Relaxed crystal structures

Sr3P14 (P21/c), relaxed in r2SCAN+rVV10:
{"group": "P2_1/c", "cell": {"a": 6.347, "b": 12.702, "c": 11.609, "beta": 122.96}, "sites": [["Sr", "2a", 0, 0, 0], ["Sr", "4e", 0.1848, 0.1577, 0.3815], ["P", "4e", 0.0316, 0.1464, 0.6443], ["P", "4e", 0.2498, 0.226, 0.1364], ["P", "4e", 0.2627, 0.0011, 0.6847], ["P", "4e", 0.2877, 0.0817, 0.8618], ["P", "4e", 0.3713, 0.7099, 0.7272], ["P", "4e", 0.3816, 0.6787, 0.5441], ["P", "4e", 0.4176, 0.553, 0.8199]]}

SrP3 (C2/m), relaxed in r2SCAN+rVV10:
{"group": "C2/m", "cell": {"a": 9.18, "b": 7.304, "c": 5.696, "beta": 113.31}, "sites": [["Sr", "4i", 0.1622, 0.5, 0.3533], ["P", "4i", -0.0116, 0, 0.1905], ["P", "8j", 0.8597, 0.2551, 0.1793]]}

SrP (P-62m), relaxed in r2SCAN+rVV10:
{"group": "P-62m", "cell": {"a": 8.045, "c": 6.023}, "sites": [["Sr", "3f", 0.305, 0, 0], ["Sr", "3g", 0.6399, 0, 0.5], ["P", "2e", 0, 0, 0.3132], ["P", "4h", "1/3", "2/3", 0.1921]]}

K2SrP6 (P6/mmm), relaxed in r2SCAN+rVV10:
{"group": "P6/mmm", "cell": {"a": 7.898, "c": 4.662}, "sites": [["Sr", "1b", 0, 0, 0.5], ["K", "2d", "1/3", "2/3", 0.5], ["P", "6l", 0.1579, 0.3158, 0]]}

Cs2SrP6 (P6/m), relaxed in r2SCAN+rVV10:
{"group": "P6/m", "cell": {"a": 8.19, "c": 4.669}, "sites": [["Sr", "1b", 0, 0, 0.5], ["Cs", "2d", "1/3", "2/3", 0.5], ["P", "6j", 0.2793, 0.0346, 0]]}

SrNiP2 (Cmcm), relaxed in r2SCAN+rVV10:
{"group": "Cmcm", "cell": {"a": 5.304, "b": 13.931, "c": 5.191}, "sites": [["Sr", "4c", 0, 0.3324, 0.25], ["Ni", "4c", 0, 0.9855, 0.25], ["P", "8f", 0, 0.1288, 0.0366]]}

Na2SrP6 (P6/mmm), relaxed in r2SCAN:
{"group": "P6/mmm", "cell": {"a": 7.5, "c": 4.54}, "sites": [["Sr", "1b", 0, 0, 0.5], ["Na", "2d", "1/3", "2/3", 0.5], ["P", "6l", 0.1671, 0.3342, 0]]}
